Relaxed surfaces of Ge7Hf6Se7 (P4/nmm)

Miller indices refer to the conventional cell with roughly a = 3.7 Å, c = 55.4 Å. A slab's termination, or an adsorbate's site, needn't be the most stable one. Unless it was free, the lattice is the bulk crystal's, which may come from another functional.

A (001) slab (14 Ge, 12 Hf and 14 Se atoms), relaxed in r2SCAN+rVV10 with the first 32 atoms held:
40
Lattice="3.7061 0 0 0 3.7061 0 0 0 67.6631" pbc="T T F"
Se 2.78 2.78 13.056
Hf 0.927 0.927 14.086
Ge 2.78 0.927 16.195
Ge 0.927 2.78 16.195
Hf 2.78 2.78 18.329
Se 0.927 0.927 19.295
Se 2.78 2.78 21.259
Hf 0.927 0.927 22.223
Ge 2.78 0.927 24.36
Ge 0.927 2.78 24.36
Hf 2.78 2.78 26.496
Se 0.927 0.927 27.461
Se 2.78 2.78 29.426
Hf 0.927 0.927 30.391
Ge 2.78 0.927 32.527
Ge 0.927 2.78 32.527
Hf 2.78 2.78 34.662
Se 0.927 0.927 35.627
Se 2.78 2.78 37.593
Hf 0.927 0.927 38.557
Ge 2.78 0.927 40.693
Ge 0.927 2.78 40.693
Hf 2.78 2.78 42.828
Se 0.927 0.927 43.793
Se 2.78 2.78 45.759
Hf 0.927 0.927 46.724
Ge 2.78 0.927 48.86
Ge 0.927 2.78 48.86
Hf 2.78 2.78 50.996
Se 0.927 0.927 51.96
Se 2.78 2.78 53.924
Hf 0.927 0.927 54.89
Se 2.78 2.78 7.509
Ge 0.927 0.927 7.768
Ge 2.78 2.78 10.228
Se 0.927 0.927 10.381
Ge 2.78 0.927 57.033
Ge 0.927 2.78 57.033
Hf 2.78 2.78 59.15
Se 0.927 0.927 60.245

A (107) slab (56 Ge, 48 Hf and 56 Se atoms), relaxed in r2SCAN+rVV10 with the first 61 atoms held:
160
Lattice="3.7061 0 0 0 61.0528 0 0 0 28.4398" pbc="T T F"
Ge 2.78 47.826 11.79
Hf 2.78 0.294 11.996
Ge 0.927 57.098 12.048
Hf 0.927 4.923 12.122
Hf 2.78 9.235 12.099
Hf 0.927 13.89 12.237
Hf 2.78 18.204 12.215
Hf 2.78 27.171 12.33
Hf 0.927 22.858 12.352
Hf 2.78 36.139 12.445
Hf 0.927 31.825 12.467
Hf 0.927 40.794 12.583
Hf 2.78 45.106 12.561
Ge 2.78 53.984 12.634
Hf 0.927 49.735 12.686
Ge 0.927 2.203 12.892
Ge 0.927 11.17 13.007
Ge 0.927 20.137 13.122
Ge 0.927 29.104 13.237
Se 0.927 59.628 13.236
Se 0.927 7.575 13.367
Ge 0.927 38.072 13.353
Se 0.927 16.543 13.482
Ge 0.927 47.038 13.468
Se 0.927 25.51 13.598
Se 0.927 34.478 13.713
Se 0.927 43.444 13.828
Se 2.78 56.484 13.807
Se 2.78 5.01 14.21
Se 0.927 53.023 14.23
Se 2.78 13.977 14.325
Se 2.78 22.944 14.44
Ge 2.78 1.416 14.57
Se 2.78 31.911 14.555
Ge 2.78 10.382 14.684
Se 2.78 40.879 14.67
Ge 2.78 19.35 14.8
Se 2.78 49.879 14.801
Ge 2.78 28.317 14.915
Ge 2.78 37.285 15.03
Ge 2.78 46.251 15.145
Ge 0.927 55.523 15.403
Hf 2.78 59.772 15.351
Hf 0.927 3.348 15.477
Hf 2.78 7.661 15.454
Hf 0.927 12.315 15.592
Hf 2.78 16.629 15.57
Hf 0.927 21.283 15.707
Hf 2.78 25.596 15.685
Hf 0.927 30.25 15.822
Hf 2.78 34.564 15.8
Hf 0.927 39.219 15.938
Hf 2.78 43.531 15.915
Hf 0.927 48.16 16.041
Ge 2.78 52.409 15.989
Ge 0.927 0.628 16.247
Ge 0.927 9.595 16.362
Ge 0.927 18.562 16.477
Ge 0.927 27.53 16.592
Se 0.927 58.053 16.591
Ge 0.927 36.497 16.708
Se 2.78 8.35 7.44
Se 2.78 17.173 7.589
Ge 2.78 4.656 7.71
Se 2.78 26.109 7.708
Ge 2.78 13.394 7.8
Se 2.78 35.064 7.822
Ge 2.78 22.315 7.913
Se 2.78 43.984 7.929
Ge 2.78 31.27 8.027
Se 2.78 52.497 7.984
Ge 2.78 40.213 8.142
Ge 2.78 49.025 8.242
Hf 0.927 6.778 8.722
Ge 2.78 54.928 8.722
Ge 0.927 59.046 8.664
Hf 2.78 2.153 8.787
Hf 0.927 15.584 8.85
Hf 2.78 10.77 8.885
Hf 2.78 19.68 9.005
Hf 0.927 24.52 8.964
Hf 2.78 28.637 9.122
Hf 0.927 33.476 9.08
Hf 2.78 37.585 9.239
Hf 0.927 42.4 9.201
Ge 0.927 4.053 9.414
Hf 2.78 46.434 9.361
Hf 0.927 51.109 9.354
Ge 0.927 12.823 9.493
Ge 0.927 21.75 9.606
Se 0.927 0.387 9.685
Ge 0.927 30.707 9.722
Ge 0.927 39.651 9.838
Ge 0.927 48.476 9.958
Se 0.927 9.2 10.086
Se 0.927 18.099 10.193
Se 0.927 27.054 10.306
Se 2.78 58.598 10.303
Se 0.927 36.009 10.423
Se 0.927 54.668 10.453
Se 0.927 44.914 10.558
Se 2.78 6.637 10.825
Se 2.78 15.546 10.94
Se 2.78 24.498 11.052
Se 2.78 33.459 11.167
Ge 2.78 3.035 11.269
Se 2.78 42.403 11.285
Ge 2.78 11.977 11.353
Se 2.78 51.364 11.4
Ge 2.78 20.931 11.461
Ge 2.78 29.894 11.575
Ge 2.78 38.855 11.692
Se 0.927 6.054 16.748
Ge 0.927 45.418 16.769
Se 0.927 14.996 16.871
Se 0.927 23.959 16.986
Se 0.927 32.922 17.1
Se 2.78 54.798 17.056
Se 0.927 41.853 17.205
Se 2.78 3.544 17.476
Se 2.78 12.447 17.614
Se 0.927 51.353 17.571
Se 2.78 21.404 17.733
Se 2.78 30.367 17.848
Se 2.78 39.313 17.959
Se 2.78 48.205 18.033
Ge 2.78 61 18.078
Ge 2.78 8.807 18.205
Ge 2.78 17.749 18.322
Ge 2.78 26.712 18.438
Ge 2.78 35.67 18.555
Ge 2.78 44.562 18.643
Hf 0.927 2.026 18.668
Hf 2.78 6.059 18.836
Hf 0.927 10.877 18.804
Hf 2.78 58.312 18.767
Hf 0.927 19.824 18.922
Hf 2.78 14.982 18.958
Hf 0.927 28.788 19.038
Hf 2.78 23.942 19.074
Hf 2.78 32.902 19.188
Hf 0.927 37.747 19.158
Hf 0.927 46.619 19.245
Hf 2.78 41.813 19.295
Ge 0.927 53.332 19.356
Ge 0.927 60.562 19.825
Ge 0.927 8.245 19.9
Se 0.927 56.929 19.903
Ge 0.927 17.184 20.016
Ge 2.78 50.008 20.023
Se 0.927 4.479 20.101
Ge 0.927 26.147 20.131
Se 0.927 13.391 20.217
Ge 0.927 35.098 20.246
Se 0.927 22.352 20.331
Ge 0.927 43.972 20.319
Se 0.927 31.309 20.446
Se 0.927 40.212 20.57
Se 2.78 52.5 20.875
Se 0.927 48.501 21.11

A (113) slab (56 Ge, 48 Hf and 56 Se atoms), relaxed in r2SCAN+rVV10 with the first 60 atoms held:
160
Lattice="5.2412 0 0 2.6206 55.8231 0 0 0 25.3687" pbc="T T F"
Se 5.241 8.924 10.819
Se 5.241 27.408 10.801
Hf 2.621 28.363 10.937
Se 2.621 10.869 11.095
Ge 3.931 38.748 11.091
Ge 6.552 38.748 11.091
Hf 5.241 11.823 11.231
Hf 2.621 49.104 11.241
Ge 1.31 22.208 11.385
Ge 3.931 22.208 11.385
Se 5.241 50.123 11.385
Hf 5.241 32.592 11.539
Ge 1.31 5.67 11.679
Ge 3.931 5.67 11.679
Se 2.621 33.547 11.675
Hf 2.621 16.053 11.833
Se 2.621 52.701 11.752
Ge 5.241 52.89 11.779
Se 5.241 17.008 11.969
Se 5.241 35.493 11.951
Hf 2.621 36.449 12.087
Ge 2.621 55.434 12.141
Se 2.621 18.954 12.246
Ge 3.931 46.832 12.241
Ge 6.552 46.832 12.241
Se 5.241 55.624 12.168
Hf 5.241 19.91 12.382
Se 5.241 2.379 12.535
Ge 3.931 30.293 12.535
Ge 6.552 30.293 12.535
Hf 2.621 3.397 12.68
Hf 5.241 40.679 12.689
Ge 1.31 13.754 12.829
Ge 3.931 13.754 12.829
Se 2.621 41.633 12.825
Hf 2.621 24.138 12.983
Se 5.241 25.093 13.119
Se 5.241 43.577 13.101
Hf 2.621 44.534 13.237
Hf 5.241 7.599 13.277
Se 2.621 8.555 13.413
Se 2.621 27.039 13.396
Hf 5.241 27.994 13.532
Se 5.241 10.5 13.69
Ge 3.931 38.379 13.685
Ge 6.552 38.379 13.685
Hf 2.621 11.454 13.826
Hf 5.241 48.735 13.835
Ge 1.31 21.839 13.98
Ge 3.931 21.839 13.98
Se 2.621 49.754 13.98
Hf 2.621 32.223 14.133
Ge 1.31 5.301 14.274
Ge 3.931 5.301 14.274
Se 5.241 33.178 14.269
Se 5.241 52.331 14.347
Hf 5.241 15.684 14.427
Ge 2.621 52.521 14.374
Se 2.621 35.124 14.546
Se 2.621 16.639 14.563
Se 2.621 42.248 7.524
Ge 1.311 14.463 7.653
Ge 3.93 14.463 7.653
Se 5.241 25.726 7.802
Se 5.241 44.356 7.804
Hf 5.241 41.445 7.899
Se 2.621 9.156 8.052
Se 2.621 27.847 8.064
Hf 2.621 24.924 8.185
Hf 5.241 8.34 8.388
Se 5.241 11.196 8.413
Ge 3.938 39.062 8.421
Ge 6.544 39.062 8.421
Hf 2.621 45.018 8.353
Se 5.241 52.187 8.413
Hf 5.241 28.546 8.579
Hf 2.621 12.092 8.723
Ge 1.316 22.537 8.715
Ge 3.925 22.537 8.715
Se 2.621 50.231 8.698
Se 5.241 33.868 8.9
Hf 5.241 49.57 8.944
Ge 1.301 5.944 9.018
Ge 3.94 5.944 9.018
Ge 2.621 52.747 8.976
Hf 2.621 33.053 9.218
Se 2.621 17.401 9.288
Se 2.621 35.866 9.256
Hf 5.241 16.454 9.351
Se 5.241 0.878 9.543
Ge 3.917 47.175 9.466
Ge 6.565 47.175 9.466
Ge 2.621 0.278 9.635
Se 5.241 19.322 9.567
Hf 5.241 36.751 9.584
Ge 3.936 30.682 9.736
Ge 6.546 30.682 9.736
Hf 2.621 20.208 9.886
Se 2.621 2.8 9.981
Hf 2.621 41.047 10.142
Hf 5.241 3.616 10.194
Ge 1.314 14.116 10.2
Ge 3.927 14.116 10.2
Hf 5.241 24.521 10.43
Se 5.241 42.031 10.352
Se 2.621 25.508 10.642
Se 2.621 43.889 10.604
Hf 2.621 7.974 10.693
Hf 5.241 44.89 10.663
Se 5.241 18.539 14.723
Hf 5.241 36.063 14.672
Se 2.621 2.002 14.943
Hf 2.621 19.527 14.934
Ge 3.936 46.455 14.855
Ge 6.546 46.455 14.855
Se 2.621 55.406 15.022
Hf 5.241 3.021 15.181
Ge 3.935 29.929 15.164
Ge 6.548 29.929 15.164
Hf 2.621 40.384 15.183
Ge 5.241 55.168 15.256
Hf 5.241 23.839 15.478
Se 5.241 41.269 15.497
Ge 1.316 13.368 15.625
Ge 3.926 13.368 15.625
Hf 5.241 44.123 15.724
Hf 2.621 7.317 15.772
Se 2.621 24.724 15.797
Se 2.621 43.183 15.784
Hf 2.621 27.591 16.014
Se 5.241 8.198 16.098
Hf 5.241 11.001 16.147
Se 5.241 26.645 16.077
Hf 2.621 48.49 16.338
Ge 3.925 38.079 16.359
Ge 6.558 38.079 16.359
Se 2.621 10.188 16.469
Se 5.241 49.278 16.532
Ge 1.304 21.511 16.649
Ge 3.937 21.511 16.649
Hf 5.241 31.952 16.642
Hf 2.621 15.502 16.786
Ge 1.306 5.029 16.909
Ge 3.935 5.029 16.909
Se 2.621 32.841 16.948
Ge 5.241 51.757 16.944
Hf 2.621 35.693 16.981
Hf 5.241 19.124 17.18
Se 2.621 51.139 17.153
Se 5.241 16.201 17.3
Se 5.241 34.878 17.313
Hf 2.621 2.642 17.396
Ge 3.931 46.111 17.404
Ge 6.552 46.111 17.404
Se 2.621 18.321 17.562
Ge 2.621 55.235 17.619
Ge 3.932 29.581 17.711
Ge 6.55 29.581 17.711
Se 5.241 1.986 17.809
Se 5.241 55.759 17.834

A (112) slab (56 Ge, 48 Hf and 56 Se atoms), relaxed in r2SCAN+rVV10 with the first 64 atoms held:
160
Lattice="5.2412 0 0 0 55.5147 0 0 0 25.328" pbc="T T F"
Ge 1.31 6.444 10.737
Ge 3.931 6.444 10.737
Se 0 19.74 10.681
Hf 2.621 20.701 10.772
Hf 2.621 49.562 10.877
Se 0 50.587 10.974
Hf 0 24.952 11.176
Ge 1.31 39.21 11.212
Ge 3.931 39.21 11.212
Se 2.621 53.179 11.22
Ge 0 53.37 11.238
Se 2.621 25.913 11.267
Ge 2.621 0.413 11.481
Se 0 0.604 11.499
Ge 1.31 14.572 11.507
Ge 3.931 14.572 11.507
Se 0 27.87 11.452
Hf 2.621 28.83 11.543
Se 2.621 3.196 11.745
Hf 0 4.22 11.842
Hf 0 33.082 11.947
Se 2.621 34.043 12.038
Ge 1.31 47.339 11.983
Ge 3.931 47.339 11.983
Hf 2.621 8.445 12.243
Se 0 36 12.223
Se 0 9.407 12.334
Ge 1.31 22.703 12.279
Ge 3.931 22.703 12.279
Hf 2.621 36.96 12.314
Se 2.621 11.362 12.519
Hf 0 12.322 12.61
Hf 0 41.214 12.718
Se 2.621 42.173 12.809
Hf 2.621 16.575 13.014
Ge 1.31 30.833 13.05
Ge 3.931 30.833 13.05
Se 0 44.129 12.994
Se 0 17.536 13.105
Hf 2.621 45.09 13.085
Ge 1.31 6.196 13.345
Ge 3.931 6.196 13.345
Se 2.621 19.493 13.29
Hf 0 20.453 13.381
Hf 0 49.315 13.486
Se 2.621 50.34 13.583
Hf 2.621 24.705 13.785
Ge 1.31 38.963 13.821
Ge 3.931 38.963 13.821
Se 0 52.931 13.829
Ge 2.621 53.122 13.847
Se 0 25.666 13.876
Ge 0 0.166 14.09
Se 2.621 0.356 14.108
Ge 1.31 14.325 14.116
Ge 3.931 14.325 14.116
Se 2.621 27.622 14.061
Hf 0 28.583 14.152
Se 0 2.948 14.354
Hf 2.621 3.973 14.451
Hf 2.621 32.835 14.556
Se 0 33.795 14.647
Ge 1.31 47.092 14.591
Ge 3.931 47.092 14.591
Se 2.621 42.547 7.485
Se 0 44.664 7.666
Se 0 17.921 7.765
Ge 1.308 31.315 7.845
Ge 3.933 31.315 7.845
Se 2.621 20.051 7.927
Hf 0 41.762 7.896
Se 0 52.526 7.923
Ge 1.311 6.669 8.171
Ge 3.93 6.669 8.171
Hf 2.621 17.137 8.184
Hf 2.621 45.35 8.183
Se 2.621 50.587 8.29
Hf 0 20.774 8.408
Ge 2.621 53.116 8.443
Se 0 26.095 8.479
Ge 1.303 39.404 8.53
Ge 3.938 39.404 8.53
Se 2.621 1.669 8.613
Hf 0 49.927 8.559
Se 2.621 28.113 8.744
Ge 0 1.045 8.85
Ge 1.317 14.777 8.826
Ge 3.924 14.777 8.826
Hf 2.621 25.307 8.833
Hf 0 29.006 9.026
Se 0 3.542 9.183
Ge 1.324 47.56 9.189
Ge 3.917 47.56 9.189
Hf 2.621 4.349 9.332
Se 0 34.313 9.342
Hf 2.621 33.374 9.448
Ge 1.307 22.959 9.468
Ge 3.935 22.959 9.468
Se 2.621 36.243 9.531
Se 2.621 9.675 9.637
Hf 0 8.732 9.742
Se 0 11.606 9.826
Hf 0 37.139 9.81
Hf 2.621 12.504 10.105
Hf 2.621 41.466 10.155
Se 0 42.46 10.321
Hf 0 16.839 10.445
Ge 1.309 31.079 10.408
Ge 3.932 31.079 10.408
Se 2.621 44.326 10.485
Hf 0 45.329 10.495
Se 2.621 17.836 10.611
Se 2.621 35.7 14.717
Hf 0 8.207 14.833
Se 2.621 9.209 14.843
Ge 1.309 22.456 14.92
Ge 3.932 22.456 14.92
Hf 0 36.696 14.883
Se 0 11.076 15.007
Hf 2.621 12.07 15.173
Hf 2.621 41.032 15.223
Hf 0 16.396 15.518
Se 0 41.929 15.502
Hf 0 44.803 15.586
Se 2.621 43.861 15.691
Se 2.621 17.293 15.797
Hf 2.621 20.161 15.88
Ge 1.307 30.576 15.86
Ge 3.935 30.576 15.86
Se 0 19.223 15.986
Hf 2.621 49.186 15.996
Ge 1.324 5.975 16.139
Ge 3.917 5.975 16.139
Se 0 49.993 16.145
Hf 0 24.529 16.302
Hf 2.621 28.228 16.495
Ge 1.317 38.758 16.502
Ge 3.924 38.758 16.502
Ge 0 52.49 16.478
Se 2.621 25.423 16.584
Se 2.621 51.866 16.715
Hf 0 3.608 16.769
Ge 1.303 14.132 16.798
Ge 3.938 14.132 16.798
Se 0 27.441 16.849
Ge 2.621 0.419 16.885
Hf 0 32.761 16.92
Se 2.621 2.948 17.039
Hf 2.621 8.185 17.145
Hf 2.621 36.398 17.144
Ge 1.311 46.866 17.157
Ge 3.93 46.866 17.157
Se 0 1.009 17.405
Hf 0 11.774 17.432
Se 2.621 33.484 17.401
Ge 1.308 22.221 17.483
Ge 3.933 22.221 17.483
Se 0 35.615 17.563
Se 0 8.871 17.662
Se 2.621 10.988 17.843

A (111) slab (56 Ge, 48 Hf and 56 Se atoms), relaxed in r2SCAN+rVV10 with the first 60 atoms held:
160
Lattice="5.2412 0 0 2.6206 55.3288 0 0 0 25.2697" pbc="T T F"
Hf 5.241 9.032 10.803
Se 2.621 9.997 10.848
Se 5.241 11.959 10.941
Ge 3.931 39.59 10.94
Ge 6.552 39.59 10.94
Hf 2.621 12.921 10.987
Hf 5.241 17.189 11.189
Se 2.621 18.153 11.235
Se 5.241 20.117 11.328
Ge 3.931 47.746 11.327
Ge 6.552 47.746 11.327
Hf 2.621 21.08 11.374
Hf 5.241 25.347 11.576
Se 2.621 26.31 11.622
Se 5.241 28.274 11.715
Hf 2.621 29.237 11.761
Ge 1.31 6.838 12.01
Ge 3.931 6.838 12.01
Hf 5.241 33.504 11.963
Se 2.621 34.467 12.009
Se 5.241 36.431 12.102
Hf 2.621 37.395 12.148
Hf 5.241 41.663 12.35
Ge 1.31 14.994 12.397
Ge 3.931 14.994 12.397
Se 2.621 42.625 12.396
Se 5.241 44.587 12.489
Hf 2.621 45.552 12.534
Hf 5.241 49.791 12.735
Ge 1.31 23.151 12.784
Ge 3.931 23.151 12.784
Se 2.621 50.819 12.784
Se 5.241 53.42 12.907
Ge 2.621 53.611 12.917
Ge 2.621 0.849 13.038
Se 5.241 1.04 13.047
Se 2.621 3.641 13.171
Hf 5.241 4.669 13.219
Ge 3.931 31.308 13.171
Ge 6.552 31.308 13.171
Hf 2.621 8.908 13.42
Se 5.241 9.873 13.466
Se 2.621 11.835 13.559
Hf 5.241 12.797 13.605
Ge 3.931 39.466 13.558
Ge 6.552 39.466 13.558
Hf 2.621 17.065 13.807
Se 5.241 18.029 13.853
Se 2.621 19.993 13.946
Ge 3.931 47.622 13.944
Ge 6.552 47.622 13.944
Hf 5.241 20.956 13.992
Hf 2.621 25.222 14.194
Se 5.241 26.186 14.24
Se 2.621 28.15 14.333
Hf 5.241 29.113 14.378
Ge 1.31 6.713 14.628
Ge 3.931 6.713 14.628
Hf 2.621 33.38 14.581
Se 5.241 34.343 14.626
Se 5.241 52.797 7.313
Ge 2.621 53.305 7.425
Se 5.241 2.131 7.529
Se 2.621 50.735 7.509
Ge 2.621 1.595 7.606
Ge 1.308 23.388 7.563
Ge 3.933 23.388 7.563
Se 2.621 4.15 7.884
Ge 3.931 31.554 7.947
Ge 6.551 31.554 7.947
Se 5.241 10.047 8.045
Hf 5.241 50.123 7.979
Se 2.621 12.167 8.148
Hf 5.241 4.717 8.378
Se 5.241 18.203 8.442
Ge 3.931 39.707 8.36
Ge 6.551 39.707 8.36
Hf 2.621 9.279 8.454
Hf 5.241 12.901 8.622
Se 2.621 20.232 8.611
Ge 3.928 47.783 8.676
Ge 6.554 47.783 8.676
Hf 2.621 17.437 8.833
Hf 5.241 21.138 8.851
Se 5.241 26.445 8.926
Se 2.621 28.385 9.018
Hf 2.621 25.518 9.066
Ge 1.315 6.985 9.228
Ge 3.926 6.985 9.228
Hf 5.241 29.294 9.246
Se 5.241 34.607 9.313
Se 2.621 36.547 9.41
Hf 2.621 33.682 9.455
Ge 1.309 15.12 9.581
Ge 3.932 15.12 9.581
Hf 5.241 37.455 9.639
Se 5.241 42.764 9.694
Hf 2.621 41.832 9.847
Se 2.621 44.693 9.799
Ge 5.241 53.621 9.816
Ge 5.241 1.104 9.986
Hf 5.241 45.599 10.034
Se 2.621 53.502 10.006
Ge 1.308 23.272 10.135
Ge 3.933 23.272 10.135
Se 2.621 1.244 10.151
Hf 2.621 49.926 10.215
Se 5.241 50.988 10.36
Ge 3.931 31.433 10.522
Ge 6.551 31.433 10.522
Se 5.241 3.735 10.714
Hf 2.621 4.787 10.653
Se 2.621 36.28 14.637
Hf 5.241 37.279 14.77
Se 5.241 42.534 14.918
Ge 1.309 14.872 15.047
Ge 3.932 14.872 15.047
Hf 2.621 41.529 14.961
Se 2.621 44.418 14.988
Hf 5.241 45.424 15.104
Hf 2.621 49.797 15.23
Se 5.241 50.609 15.375
Ge 5.241 53.153 15.482
Ge 5.241 1.06 15.629
Ge 1.31 23.024 15.601
Ge 3.932 23.024 15.601
Se 2.621 52.584 15.627
Hf 2.621 4.424 15.699
Se 2.621 1.577 15.791
Se 5.241 3.6 15.768
Hf 5.241 8.836 15.933
Ge 3.931 31.173 16.001
Ge 6.551 31.173 16.001
Hf 2.621 12.621 16.115
Se 2.621 9.749 16.165
Se 5.241 11.692 16.254
Hf 5.241 17.005 16.33
Hf 2.621 20.707 16.348
Ge 3.933 39.34 16.376
Ge 6.549 39.34 16.376
Se 2.621 17.912 16.57
Hf 5.241 25.243 16.559
Ge 3.922 47.568 16.623
Ge 6.561 47.568 16.623
Se 5.241 19.941 16.74
Hf 2.621 28.865 16.732
Hf 5.241 33.402 16.943
Se 2.621 25.978 17.034
Se 5.241 28.09 17.135
Hf 2.621 37.013 17.055
Ge 1.312 6.56 17.199
Ge 3.929 6.56 17.199
Hf 5.241 41.609 17.261
Se 2.621 34.147 17.408
Hf 2.621 45.234 17.374
Se 5.241 36.253 17.497
Ge 1.308 14.753 17.618
Ge 3.933 14.753 17.618
Se 2.621 42.333 17.746
Se 5.241 44.456 17.819

A (107) slab (56 Ge, 48 Hf and 56 Se atoms), relaxed in r2SCAN+rVV10 with the first 60 atoms held:
160
Lattice="3.7061 0 0 0 61.0528 0 0 0 28.0373" pbc="T T F"
Ge 2.78 29.892 11.56
Ge 2.78 38.859 11.675
Ge 2.78 47.826 11.79
Hf 2.78 0.294 11.996
Ge 0.927 57.098 12.048
Hf 0.927 4.923 12.122
Hf 2.78 9.235 12.099
Hf 0.927 13.89 12.237
Hf 2.78 18.204 12.215
Hf 2.78 27.171 12.33
Hf 0.927 22.858 12.352
Hf 2.78 36.139 12.445
Hf 0.927 31.825 12.467
Hf 0.927 40.794 12.583
Hf 2.78 45.106 12.561
Ge 2.78 53.984 12.634
Hf 0.927 49.735 12.686
Ge 0.927 2.203 12.892
Ge 0.927 11.17 13.007
Ge 0.927 20.137 13.122
Ge 0.927 29.104 13.237
Se 0.927 59.628 13.236
Se 0.927 7.575 13.367
Ge 0.927 38.072 13.353
Se 0.927 16.543 13.482
Ge 0.927 47.038 13.468
Se 0.927 25.51 13.598
Se 0.927 34.478 13.713
Se 0.927 43.444 13.828
Se 2.78 56.484 13.807
Se 2.78 5.01 14.21
Se 0.927 53.023 14.23
Se 2.78 13.977 14.325
Se 2.78 22.944 14.44
Ge 2.78 1.416 14.57
Se 2.78 31.911 14.555
Ge 2.78 10.382 14.684
Se 2.78 40.879 14.67
Ge 2.78 19.35 14.8
Se 2.78 49.879 14.801
Ge 2.78 28.317 14.915
Ge 2.78 37.285 15.03
Ge 2.78 46.251 15.145
Ge 0.927 55.523 15.403
Hf 2.78 59.772 15.351
Hf 0.927 3.348 15.477
Hf 2.78 7.661 15.454
Hf 0.927 12.315 15.592
Hf 2.78 16.629 15.57
Hf 0.927 21.283 15.707
Hf 2.78 25.596 15.685
Hf 0.927 30.25 15.822
Hf 2.78 34.564 15.8
Hf 0.927 39.219 15.938
Hf 2.78 43.531 15.915
Hf 0.927 48.16 16.041
Ge 2.78 52.409 15.989
Ge 0.927 0.628 16.247
Ge 0.927 9.595 16.362
Ge 0.927 18.562 16.477
Se 0.927 55.916 7.276
Se 2.78 8.273 7.454
Se 2.78 17.158 7.591
Ge 2.78 4.519 7.728
Se 2.78 26.106 7.706
Ge 2.78 13.371 7.799
Se 2.78 35.066 7.821
Ge 2.78 22.311 7.913
Se 2.78 43.994 7.934
Ge 2.78 31.273 8.022
Se 2.78 52.544 8.029
Ge 2.78 40.22 8.138
Ge 2.78 49.046 8.251
Ge 0.927 58.244 8.294
Hf 0.927 6.704 8.73
Hf 0.927 15.57 8.849
Ge 2.78 55.022 8.788
Hf 2.78 2.004 8.911
Hf 2.78 10.745 8.886
Hf 2.78 19.677 9.006
Hf 0.927 24.517 8.964
Hf 2.78 28.633 9.114
Hf 0.927 33.475 9.079
Hf 2.78 37.583 9.232
Hf 0.927 42.405 9.201
Ge 0.927 3.972 9.426
Hf 2.78 46.452 9.36
Hf 0.927 51.16 9.368
Ge 0.927 12.804 9.493
Ge 0.927 21.747 9.606
Ge 0.927 30.707 9.715
Se 0.927 0.245 9.818
Ge 0.927 39.654 9.832
Ge 0.927 48.503 9.971
Se 2.78 58.049 10.043
Se 0.927 9.168 10.08
Se 0.927 18.094 10.192
Se 0.927 27.053 10.304
Se 0.927 36.011 10.422
Se 0.927 44.925 10.555
Se 2.78 6.613 10.824
Se 2.78 15.539 10.938
Se 0.927 54.631 10.944
Se 2.78 24.497 11.052
Se 2.78 33.459 11.166
Ge 2.78 3.04 11.302
Ge 2.78 11.97 11.349
Se 2.78 42.407 11.287
Se 2.78 51.381 11.441
Ge 2.78 20.929 11.461
Ge 0.927 27.525 16.577
Se 0.927 58.126 16.596
Ge 0.927 36.485 16.689
Ge 0.927 45.414 16.735
Se 0.927 6.047 16.751
Se 0.927 14.995 16.871
Se 0.927 23.957 16.986
Se 0.927 32.915 17.099
Se 2.78 54.876 17.094
Se 0.927 41.841 17.213
Se 2.78 3.529 17.482
Se 2.78 12.443 17.615
Se 2.78 21.402 17.733
Se 2.78 30.36 17.846
Se 2.78 39.286 17.957
Se 0.927 51.457 17.994
Ge 2.78 61.004 18.067
Ge 2.78 8.8 18.205
Se 2.78 48.209 18.219
Ge 2.78 17.747 18.322
Ge 2.78 26.707 18.431
Ge 2.78 35.65 18.545
Ge 2.78 44.482 18.611
Hf 0.927 2.002 18.677
Hf 2.78 58.347 18.669
Hf 2.78 6.049 18.837
Hf 0.927 10.871 18.805
Hf 0.927 19.821 18.923
Hf 2.78 14.979 18.958
Hf 0.927 28.777 19.032
Hf 2.78 23.937 19.073
Hf 0.927 46.45 19.126
Hf 2.78 32.884 19.188
Hf 0.927 37.709 19.151
Ge 0.927 54.484 19.249
Hf 2.78 41.75 19.307
Ge 2.78 51.263 19.743
Ge 0.927 60.461 19.786
Ge 0.927 8.234 19.9
Ge 0.927 17.182 20.015
Se 0.927 56.962 20.008
Se 0.927 4.461 20.103
Ge 0.927 26.143 20.125
Se 0.927 13.388 20.216
Ge 0.927 35.083 20.238
Se 0.927 22.349 20.332
Ge 0.927 43.935 20.309
Se 0.927 31.296 20.447
Se 0.927 40.181 20.583
Se 2.78 53.591 20.762
